Relaxed crystal structures

MgCdZnMnTi4O12 (P1), relaxed in r2SCAN+U:
{"group": "P1", "cell": {"a": 5.143, "b": 5.576, "c": 8.912, "alpha": 105.47, "beta": 89.99, "gamma": 117.42}, "sites": [["Mg", "1a", -0.0033, 0.0025, -0.0046], ["Zn", "1a", 0.5089, 0.0221, 0.5035], ["Cd", "1a", 0.4171, 0.8391, 0.1388], ["Mn", "1a", 0.9229, 0.8545, 0.6379], ["Ti", "1a", 0.1891, 0.3798, 0.3949], ["Ti", "1a", 0.2388, 0.4932, 0.7448], ["Ti", "1a", 0.6794, 0.3718, 0.8922], ["Ti", "1a", 0.7459, 0.4907, 0.2475], ["O", "1a", 0.0095, 0.6748, 0.8012], ["O", "1a", 0.0344, 0.6718, 0.4262], ["O", "1a", 0.4027, 0.1974, 0.7067], ["O", "1a", 0.4339, 0.2066, 0.3523], ["O", "1a", 0.4528, 0.2091, 0.0381], ["O", "1a", 0.4576, 0.6701, 0.6022], ["O", "1a", 0.5175, 0.6729, 0.3125], ["O", "1a", 0.5415, 0.6735, 0.9162], ["O", "1a", 0.9217, 0.2162, 0.206], ["O", "1a", 0.9308, 0.2074, 0.8492], ["O", "1a", 0.9587, 0.204, 0.5392], ["O", "1a", 0.9374, 0.6754, 0.1004]]}
